Relaxed structures: P63/mmc AuSn(10-11) on R-3m KPrTe2(10-14)

3 cells of AuSn(10-11) on 2 of KPrTe2(10-14), with [01-1-1] along [1-210]; the film is strained by +4.5% and −1.6% in the plane and −1.7% along its normal. The learned potential PET-MAD placed the film on the substrate, for up to three pairs of terminations. DFT then relaxed up to 6 Å on each side of the interface, with the rest of the substrate held and the rest of the film rigid, and the same atoms of each slab alone.

The strained slab of P63/mmc AuSn(10-11) alone (24 Au and 24 Sn atoms), relaxed in r2SCAN+rVV10:
48
Lattice="9.2523 0 0 0 9.7197 0 0 0 24" pbc="T T F"
Au 6.012 1.859 6.906
Au 9.096 5.099 6.906
Au 2.928 8.339 6.907
Sn 1.483 3.149 7.462
Sn 4.567 6.388 7.462
Sn 7.651 9.629 7.462
Au 1.059 0.41 7.875
Au 4.144 3.65 7.875
Au 7.227 6.89 7.875
Sn 3.852 0.836 8.116
Sn 6.937 4.076 8.115
Sn 0.768 7.316 8.115
Au 8.775 2.155 9.375
Au 2.606 5.395 9.375
Au 5.691 8.635 9.374
Sn 1.203 0.264 10.745
Sn 4.287 3.504 10.745
Sn 7.371 6.744 10.745
Au 4.029 0.594 10.9
Au 7.112 3.834 10.899
Au 0.945 7.074 10.899
Sn 6.864 0.904 11.046
Sn 0.695 4.144 11.046
Sn 3.78 7.383 11.046
Au 2.396 2.274 12.436
Au 5.48 5.514 12.436
Au 8.565 8.754 12.436
Sn 4.003 0.337 13.822
Sn 7.088 3.577 13.822
Sn 0.919 6.817 13.822
Au 6.865 0.7 13.969
Au 0.697 3.94 13.969
Au 3.781 7.18 13.969
Sn 0.465 1.06 14.124
Sn 3.549 4.3 14.124
Sn 6.633 7.54 14.124
Au 5.139 2.34 15.536
Au 8.223 5.58 15.536
Au 2.055 8.819 15.536
Sn 6.664 0.292 16.838
Sn 0.496 3.532 16.838
Sn 3.58 6.771 16.838
Au 0.084 0.814 16.873
Au 3.168 4.054 16.873
Au 6.252 7.294 16.873
Sn 3.038 1.213 17.17
Sn 6.122 4.453 17.17
Sn 9.206 7.693 17.17

The interface (24 Au, 14 K, 14 Pr, 24 Sn and 28 Te atoms), relaxed in r2SCAN+rVV10:
104
Lattice="9.2523 0 0 0 9.7197 0 0 0 48" pbc="T T F"
Te 2.319 8.751 7.272
Te 6.945 8.751 7.272
K 0.006 6.1 7.432
K 4.632 6.1 7.432
Te 2.314 3.392 7.59
Te 6.94 3.392 7.59
Pr 0.003 1.121 7.67
Pr 4.63 1.121 7.67
Te -0.001 1.257 10.796
Te 4.625 1.257 10.796
Pr 2.313 3.522 10.823
Pr 6.939 3.522 10.823
K 2.313 8.35 10.811
K 6.939 8.35 10.811
Te 4.622 5.741 10.955
Te 9.248 5.741 10.955
Te 2.313 3.548 14.077
Te 6.939 3.548 14.077
K 0 0.912 14.212
K 4.626 0.912 14.212
Pr 0 5.772 14.212
Pr 4.626 5.772 14.212
Te 2.313 7.997 14.347
Te 6.939 7.997 14.347
Te 0 5.75 17.424
Te 4.626 5.75 17.424
K 2.313 3.114 17.559
K 6.939 3.114 17.559
Pr 2.313 7.974 17.559
Pr 6.939 7.974 17.559
Te 0 0.479 17.694
Te 4.626 0.479 17.694
Te 2.313 7.951 20.771
Te 6.939 7.951 20.771
Pr 0 0.456 20.906
Pr 4.626 0.456 20.906
K 0 5.316 20.906
K 4.626 5.316 20.906
Te 2.313 2.681 21.041
Te 6.939 2.681 21.041
Te 4.636 0.477 24.103
Te 9.243 0.491 24.11
Pr 6.928 2.738 24.248
K 6.955 7.547 24.244
K 2.301 7.564 24.207
Pr 2.325 2.717 24.25
Te 0.008 4.923 24.419
Te 4.614 4.948 24.542
Te 2.339 2.614 27.438
Te 6.921 2.716 27.45
K 4.675 0.018 27.492
K 9.175 0.086 27.535
Pr 0.063 4.822 27.641
Te 2.231 7.162 27.643
Te 6.981 7.076 27.719
Pr 4.559 4.934 27.843
Au 1.77 6.378 30.334
Sn 4.912 2.884 30.406
Au 7.985 3.378 30.444
Sn 8.051 6.335 30.424
Sn 2.072 9.59 30.395
Au 4.866 0.079 30.739
Sn 1.459 3.663 30.692
Sn 7.518 0.656 30.8
Sn 4.458 7.097 30.754
Au 6.037 5.066 31.91
Au 0.015 8.403 31.887
Au 2.995 1.886 32.188
Sn 1.685 6.532 33.183
Sn 7.777 3.281 33.295
Sn 4.734 0.035 33.487
Au 7.558 0.346 33.587
Au 1.339 3.655 33.579
Au 4.494 6.833 33.593
Sn 7.314 7.163 33.717
Sn 1.107 0.61 33.77
Sn 4.212 3.938 33.783
Au 5.93 2.044 35.113
Au 9.014 5.284 35.113
Au 2.846 8.524 35.113
Sn 7.622 0.149 36.445
Sn 1.454 3.389 36.445
Sn 4.538 6.629 36.445
Au 1.206 0.475 36.658
Au 4.29 3.715 36.658
Au 7.375 6.955 36.658
Sn 4.01 0.836 36.802
Sn 7.094 4.076 36.802
Sn 0.926 7.316 36.802
Au 8.767 2.185 38.11
Au 2.599 5.425 38.11
Au 5.683 8.665 38.11
Sn 1.321 0.231 39.436
Sn 4.405 3.471 39.436
Sn 7.489 6.711 39.436
Au 4.123 0.637 39.701
Au 7.207 3.877 39.701
Au 1.039 7.117 39.701
Sn 6.821 1.118 39.966
Sn 0.652 4.358 39.966
Sn 3.736 7.598 39.966
Au 2.258 2.427 40.716
Au 5.342 5.667 40.716
Au 8.426 8.906 40.716

The strained slab of P63/mmc AuSn(10-11) alone (24 Au and 24 Sn atoms), relaxed in r2SCAN+rVV10:
48
Lattice="9.2523 0 0 0 9.7197 0 0 0 24" pbc="T T F"
Sn 5.192 3.104 6.762
Sn 8.277 6.344 6.762
Sn 2.109 9.584 6.762
Au 5.051 0.242 7.13
Au 8.136 3.482 7.13
Au 1.968 6.722 7.13
Sn 7.712 0.777 7.157
Sn 1.544 4.017 7.157
Sn 4.628 7.257 7.157
Au 3.076 2.007 8.384
Au 6.16 5.247 8.383
Au 9.244 8.487 8.383
Sn 4.721 0.151 9.864
Sn 7.805 3.391 9.864
Sn 1.637 6.631 9.864
Au 7.599 0.466 10.005
Au 1.431 3.706 10.005
Au 4.515 6.946 10.005
Sn 1.197 0.754 10.13
Sn 4.281 3.995 10.131
Sn 7.365 7.234 10.13
Au 5.92 2.099 11.557
Au 9.004 5.339 11.557
Au 2.836 8.579 11.557
Sn 7.612 0.205 12.889
Sn 1.444 3.445 12.889
Sn 4.528 6.684 12.889
Au 1.197 0.53 13.102
Au 4.281 3.77 13.102
Au 7.365 7.01 13.102
Sn 4 0.891 13.246
Sn 7.084 4.131 13.246
Sn 0.916 7.371 13.246
Au 8.757 2.24 14.554
Au 2.589 5.48 14.554
Au 5.673 8.72 14.554
Sn 1.311 0.286 15.88
Sn 4.395 3.526 15.88
Sn 7.479 6.766 15.88
Au 4.114 0.693 16.145
Au 7.197 3.933 16.145
Au 1.029 7.172 16.145
Sn 6.811 1.173 16.41
Sn 0.642 4.413 16.41
Sn 3.727 7.653 16.41
Au 2.248 2.482 17.161
Au 5.332 5.722 17.161
Au 8.416 8.962 17.161
